Relaxed structures from a DFT study of Pd (Fm-3m); in shear on (111) along [1-10]

They can include metastable forms, forms that only their symmetry keeps from distorting, and reference structures, such as a clean host or a free molecule. Many lattices were held, and may come from another functional.

The crystal (Pd), relaxed in r2SCAN with its shear strain held at 1.4% and its other strains free:
{"group": "P-1", "cell": {"a": 2.752, "b": 2.758, "c": 2.764, "alpha": 119.77, "beta": 119.49, "gamma": 90.45}, "sites": [["Pd", "1a", 0, 0, 0]]}

The crystal (Pd), relaxed in r2SCAN with its shear strain held at 3.5% and its other strains free:
{"group": "P-1", "cell": {"a": 2.737, "b": 2.749, "c": 2.76, "alpha": 119.35, "beta": 118.65, "gamma": 91.36}, "sites": [["Pd", "1a", 0, 0, 0]]}

The crystal (Pd), relaxed in r2SCAN with its shear strain held at 7% and its other strains free:
{"group": "P-1", "cell": {"a": 2.72, "b": 2.736, "c": 2.747, "alpha": 118.41, "beta": 117.11, "gamma": 93.47}, "sites": [["Pd", "1a", 0, 0, 0]]}

The crystal (Pd), relaxed in r2SCAN with its shear strain held at 10.5% and its other strains free:
{"group": "P-1", "cell": {"a": 2.708, "b": 2.724, "c": 2.733, "alpha": 117.34, "beta": 115.55, "gamma": 95.84}, "sites": [["Pd", "1a", 0, 0, 0]]}

The crystal (Pd), relaxed in r2SCAN with its shear strain held at 14% and its other strains free:
{"group": "P-1", "cell": {"a": 2.697, "b": 2.715, "c": 2.723, "alpha": 116.54, "beta": 113.95, "gamma": 97.96}, "sites": [["Pd", "1a", 0, 0, 0]]}

The crystal (Pd), relaxed in r2SCAN with its shear strain held at 8.75% and its other strains free:
{"group": "P-1", "cell": {"a": 2.714, "b": 2.729, "c": 2.74, "alpha": 117.86, "beta": 116.34, "gamma": 94.67}, "sites": [["Pd", "1a", 0, 0, 0]]}

The crystal (Pd), relaxed in r2SCAN with its shear strain held at 21% and its other strains free:
{"group": "P-1", "cell": {"a": 2.689, "b": 2.704, "c": 2.708, "alpha": 115.35, "beta": 110.58, "gamma": 102.27}, "sites": [["Pd", "1a", 0, 0, 0]]}

The crystal (Pd), relaxed in r2SCAN with its shear strain held at 19.25% and its other strains free:
{"group": "P-1", "cell": {"a": 2.688, "b": 2.706, "c": 2.711, "alpha": 115.54, "beta": 111.47, "gamma": 101.18}, "sites": [["Pd", "1a", 0, 0, 0]]}

The crystal (Pd), relaxed in r2SCAN with its shear strain held at 17.5% and its other strains free:
{"group": "P-1", "cell": {"a": 2.69, "b": 2.708, "c": 2.715, "alpha": 115.84, "beta": 112.32, "gamma": 100.08}, "sites": [["Pd", "1a", 0, 0, 0]]}

The crystal (Pd), relaxed in r2SCAN with its shear strain held at 7.88% and its other strains free:
{"group": "P-1", "cell": {"a": 2.717, "b": 2.732, "c": 2.743, "alpha": 118.12, "beta": 116.72, "gamma": 94.09}, "sites": [["Pd", "1a", 0, 0, 0]]}

The crystal (Pd), relaxed in r2SCAN with its shear strain held at 15.75% and its other strains free:
{"group": "P-1", "cell": {"a": 2.692, "b": 2.711, "c": 2.719, "alpha": 116.22, "beta": 113.14, "gamma": 98.97}, "sites": [["Pd", "1a", 0, 0, 0]]}

The crystal (Pd), relaxed in r2SCAN with its shear strain held at 16.63% and its other strains free:
{"group": "P-1", "cell": {"a": 2.691, "b": 2.71, "c": 2.717, "alpha": 116.01, "beta": 112.73, "gamma": 99.54}, "sites": [["Pd", "1a", 0, 0, 0]]}

The crystal (Pd), relaxed in PBEsol with its shear strain held at 1.4% and its other strains free:
{"group": "P-1", "cell": {"a": 2.728, "b": 2.735, "c": 2.74, "alpha": 119.78, "beta": 119.49, "gamma": 90.44}, "sites": [["Pd", "1a", 0, 0, 0]]}

The crystal (Pd), relaxed in PBEsol with its shear strain held at 3.5% and its other strains free:
{"group": "P-1", "cell": {"a": 2.712, "b": 2.726, "c": 2.737, "alpha": 119.42, "beta": 118.64, "gamma": 91.3}, "sites": [["Pd", "1a", 0, 0, 0]]}

The crystal (Pd), relaxed in PBEsol with its shear strain held at 7% and its other strains free:
{"group": "P-1", "cell": {"a": 2.694, "b": 2.714, "c": 2.726, "alpha": 118.72, "beta": 117.08, "gamma": 93.13}, "sites": [["Pd", "1a", 0, 0, 0]]}

The crystal (Pd), relaxed in PBEsol with its shear strain held at 10.5% and its other strains free:
{"group": "P-1", "cell": {"a": 2.682, "b": 2.703, "c": 2.714, "alpha": 118.02, "beta": 115.42, "gamma": 95.22}, "sites": [["Pd", "1a", 0, 0, 0]]}

The crystal (Pd), relaxed in PBEsol with its shear strain held at 14% and its other strains free:
{"group": "P-1", "cell": {"a": 2.673, "b": 2.694, "c": 2.704, "alpha": 117.36, "beta": 113.74, "gamma": 97.32}, "sites": [["Pd", "1a", 0, 0, 0]]}

The crystal (Pd), relaxed in PBEsol with its shear strain held at 17.5% and its other strains free:
{"group": "P-1", "cell": {"a": 2.668, "b": 2.688, "c": 2.695, "alpha": 116.77, "beta": 112.05, "gamma": 99.44}, "sites": [["Pd", "1a", 0, 0, 0]]}

The crystal (Pd), relaxed in PBEsol with its shear strain held at 21% and its other strains free:
{"group": "P-1", "cell": {"a": 2.668, "b": 2.684, "c": 2.688, "alpha": 116.52, "beta": 110.23, "gamma": 101.51}, "sites": [["Pd", "1a", 0, 0, 0]]}

The crystal (Pd), relaxed in PBEsol with its shear strain held at 19.25% and its other strains free:
{"group": "P-1", "cell": {"a": 2.667, "b": 2.686, "c": 2.691, "alpha": 116.62, "beta": 111.15, "gamma": 100.48}, "sites": [["Pd", "1a", 0, 0, 0]]}

The crystal (Pd), relaxed in PBEsol with its shear strain held at 18.37% and its other strains free:
{"group": "P-1", "cell": {"a": 2.667, "b": 2.687, "c": 2.693, "alpha": 116.68, "beta": 111.6, "gamma": 99.96}, "sites": [["Pd", "1a", 0, 0, 0]]}

The crystal (Pd), relaxed in PBEsol with its shear strain held at 16.53% and its other strains free:
{"group": "P-1", "cell": {"a": 2.668, "b": 2.69, "c": 2.697, "alpha": 116.93, "beta": 112.52, "gamma": 98.83}, "sites": [["Pd", "1a", 0, 0, 0]]}

The crystal (Pd), relaxed in RPBE with its shear strain held at 1.4% and its other strains free:
{"group": "P-1", "cell": {"a": 2.801, "b": 2.807, "c": 2.813, "alpha": 119.78, "beta": 119.49, "gamma": 90.44}, "sites": [["Pd", "1a", 0, 0, 0]]}

The crystal (Pd), relaxed in RPBE with its shear strain held at 3.5% and its other strains free:
{"group": "P-1", "cell": {"a": 2.784, "b": 2.798, "c": 2.81, "alpha": 119.4, "beta": 118.65, "gamma": 91.3}, "sites": [["Pd", "1a", 0, 0, 0]]}

The crystal (Pd), relaxed in RPBE with its shear strain held at 7% and its other strains free:
{"group": "P-1", "cell": {"a": 2.766, "b": 2.785, "c": 2.798, "alpha": 118.63, "beta": 117.1, "gamma": 93.21}, "sites": [["Pd", "1a", 0, 0, 0]]}

The crystal (Pd), relaxed in RPBE with its shear strain held at 10.5% and its other strains free:
{"group": "P-1", "cell": {"a": 2.754, "b": 2.774, "c": 2.785, "alpha": 117.78, "beta": 115.47, "gamma": 95.42}, "sites": [["Pd", "1a", 0, 0, 0]]}

The crystal (Pd), relaxed in RPBE with its shear strain held at 14% and its other strains free:
{"group": "P-1", "cell": {"a": 2.745, "b": 2.765, "c": 2.774, "alpha": 116.97, "beta": 113.84, "gamma": 97.62}, "sites": [["Pd", "1a", 0, 0, 0]]}

The crystal (Pd), relaxed in RPBE with its shear strain held at 21% and its other strains free:
{"group": "P-1", "cell": {"a": 2.738, "b": 2.753, "c": 2.758, "alpha": 115.76, "beta": 110.46, "gamma": 101.99}, "sites": [["Pd", "1a", 0, 0, 0]]}

The crystal (Pd), relaxed in RPBE with its shear strain held at 19.25% and its other strains free:
{"group": "P-1", "cell": {"a": 2.737, "b": 2.755, "c": 2.761, "alpha": 115.93, "beta": 111.35, "gamma": 100.93}, "sites": [["Pd", "1a", 0, 0, 0]]}

The crystal (Pd), relaxed in RPBE with its shear strain held at 18.37% and its other strains free:
{"group": "P-1", "cell": {"a": 2.737, "b": 2.757, "c": 2.762, "alpha": 116.07, "beta": 111.78, "gamma": 100.37}, "sites": [["Pd", "1a", 0, 0, 0]]}

The crystal (Pd), relaxed in RPBE with its shear strain held at 17.5% and its other strains free:
{"group": "P-1", "cell": {"a": 2.738, "b": 2.758, "c": 2.765, "alpha": 116.29, "beta": 112.19, "gamma": 99.77}, "sites": [["Pd", "1a", 0, 0, 0]]}

The crystal (Pd), relaxed in RPBE with its shear strain held at 16.84% and its other strains free:
{"group": "P-1", "cell": {"a": 2.739, "b": 2.759, "c": 2.766, "alpha": 116.39, "beta": 112.51, "gamma": 99.38}, "sites": [["Pd", "1a", 0, 0, 0]]}
